Relaxed surfaces of Pd3Co4 (R-3m)

Miller indices refer to the conventional cell with roughly a = 2.6 Å, c = 44.5 Å. A slab's termination, or an adsorbate's site, needn't be the most stable one. Unless it was free, the lattice is the bulk crystal's, which may come from another functional.

A (0001) slab (4 Co and 3 Pd atoms, net moment 8.6 μB), relaxed in r2SCAN:
7
Lattice="2.6432 0 0 -1.3216 2.289 0 0 0 26.6328" pbc="T T F"
Pd 0 0 7.15
Co 0 1.526 9.265
Co 1.322 0.763 11.151
Pd 0 0 13.316
Co 0 1.526 15.482
Co 1.322 0.763 17.368
Pd 0 0 19.483

A (0001) slab with Pd beyond the crystal's formula (4 Co and 4 Pd atoms, net moment 9.2 μB), relaxed in r2SCAN:
8
Lattice="2.6432 0 0 -1.3216 2.289 0 0 0 29.0187" pbc="T T F"
Pd 0 0 7.161
Co 0 1.526 9.274
Co 1.322 0.763 11.184
Pd 0 0 13.314
Pd 0 1.526 15.705
Co 1.322 0.763 17.835
Co 0 0 19.744
Pd 0 1.526 21.858

A (0001) slab with Co2Pd3 beyond the crystal's formula (6 Co and 6 Pd atoms, net moment 13.5 μB), relaxed in r2SCAN:
12
Lattice="2.6432 0 0 -1.3216 2.289 0 0 0 37.1025" pbc="T T F"
Pd 0 0 6.911
Co 0 1.526 9.012
Pd 1.322 0.763 11.174
Co 0 0 13.354
Co 0 1.526 15.225
Pd 1.322 0.763 17.357
Pd 0 0 19.745
Co 0 1.526 21.878
Co 1.322 0.763 23.749
Pd 0 0 25.928
Co 0 1.526 28.091
Pd 1.322 0.763 30.192

A (0001) slab with Co2Pd4 beyond the crystal's formula (6 Co and 7 Pd atoms, net moment 14.1 μB), relaxed in r2SCAN:
13
Lattice="2.6432 0 0 -1.3216 2.289 0 0 0 39.4222" pbc="T T F"
Pd 0 0 6.895
Co 0 1.526 8.998
Pd 1.322 0.763 11.121
Pd 0 0 13.524
Co 0 1.526 15.662
Co 1.322 0.763 17.541
Pd 0 0 19.711
Co 0 1.526 21.882
Co 1.322 0.763 23.76
Pd 0 0 25.898
Pd 0 1.526 28.302
Co 1.322 0.763 30.424
Pd 0 0 32.527

A (0001) slab with Pd3 beyond the crystal's formula (4 Co and 6 Pd atoms, net moment 9.4 μB), relaxed in r2SCAN:
10
Lattice="2.6432 0 0 -1.3216 2.289 0 0 0 33.3538" pbc="T T F"
Pd 0 0 6.986
Pd 0 1.526 9.357
Co 1.322 0.763 11.466
Co 0 0 13.352
Pd 0 1.526 15.483
Pd 1.322 0.763 17.871
Co 0 0 20.001
Co 0 1.526 21.887
Pd 1.322 0.763 23.997
Pd 0 0 26.368

A (0001) slab with Pd2 beyond the crystal's formula (4 Co and 5 Pd atoms, net moment 9 μB), relaxed in r2SCAN:
9
Lattice="2.6432 0 0 -1.3216 2.289 0 0 0 31.4045" pbc="T T F"
Pd 0 0 7.166
Pd 0 1.526 9.539
Co 1.322 0.763 11.653
Co 0 0 13.532
Pd 0 1.526 15.702
Co 1.322 0.763 17.872
Co 0 0 19.752
Pd 0 1.526 21.866
Pd 1.322 0.763 24.238
